Relaxed crystal structures

Rb3PaSe4 (Cmmm), relaxed in r2SCAN+rVV10:
{"group": "Cmmm", "cell": {"a": 9.566, "b": 13.227, "c": 4.389}, "sites": [["Rb", "2a", 0, 0, 0], ["Rb", "4f", 0.25, 0.25, 0.5], ["Pa", "2b", 0.5, 0, 0], ["Se", "4h", 0.303, 0, 0.5], ["Se", "4i", 0, 0.2974, 0]]}

Rb5TlSe4 (Pmmn), relaxed in r2SCAN+rVV10:
{"group": "Pmmn", "origin": 2, "cell": {"a": 9.923, "b": 10.472, "c": 8.184}, "sites": [["Rb", "2a", 0.25, 0.25, 0.1491], ["Rb", "8g", 0.0094, 0.5556, 0.2637], ["Tl", "2b", 0.25, 0.75, 0.7828], ["Se", "4e", 0.25, 0.5375, 0.97], ["Se", "4f", 0.5235, 0.25, 0.3994]]}

Rb2Pb2Se3 (I213), relaxed in r2SCAN+rVV10:
{"group": "I2_13", "cell": {"a": 10.244}, "sites": [["Rb", "8a", 0.0472, 0.0472, 0.0472], ["Pb", "8a", 0.2655, 0.2655, 0.2655], ["Se", "12b", 0.3287, 0, 0.25]]}

Rb2HfSe3 (Cmcm), relaxed in r2SCAN+rVV10:
{"group": "Cmcm", "cell": {"a": 12.499, "b": 9.117, "c": 7.063}, "sites": [["Rb", "8g", 0.1553, 0.1664, 0.25], ["Hf", "4c", 0, 0.584, 0.25], ["Se", "4c", 0, 0.8533, 0.25], ["Se", "8e", 0.3566, 0, 0]]}

Rb2HfSe3 (C2/c), relaxed in r2SCAN+rVV10:
{"group": "C2/c", "cell": {"a": 12.516, "b": 9.091, "c": 7.084, "beta": 93.12}, "sites": [["Rb", "8f", 0.1553, 0.1656, 0.2213], ["Hf", "4e", 0, 0.5835, 0.25], ["Se", "4e", 0, 0.8536, 0.25], ["Se", "8f", 0.3571, -0.0157, -0.0003]]}

Rb5TlSe4 (P21/m), relaxed in r2SCAN+rVV10:
{"group": "P2_1/m", "cell": {"a": 8.95, "b": 10.492, "c": 7.832, "beta": 90.62}, "sites": [["Rb", "2e", 0.4541, 0.25, 0.401], ["Rb", "4f", 0.5985, -0.0615, 0.1834], ["Rb", "4f", 0.965, 0.0736, 0.2391], ["Tl", "2e", 0.8066, 0.25, 0.76], ["Se", "2e", 0.6473, 0.25, 1.0512], ["Se", "2e", 1.0913, 0.25, 0.873], ["Se", "4f", 0.2774, 0.5432, 0.4157]]}

Rb2Pb2Se3 (C2/c), relaxed in r2SCAN:
{"group": "C2/c", "cell": {"a": 13.41, "b": 9.548, "c": 7.99, "beta": 105.31}, "sites": [["Rb", "8f", 0.0898, 0.1988, 0.0324], ["Pb", "8f", 0.1736, 0.4235, 0.548], ["Se", "4e", 0, 0.4744, 0.25], ["Se", "8f", 0.1747, 0.145, 0.6607]]}
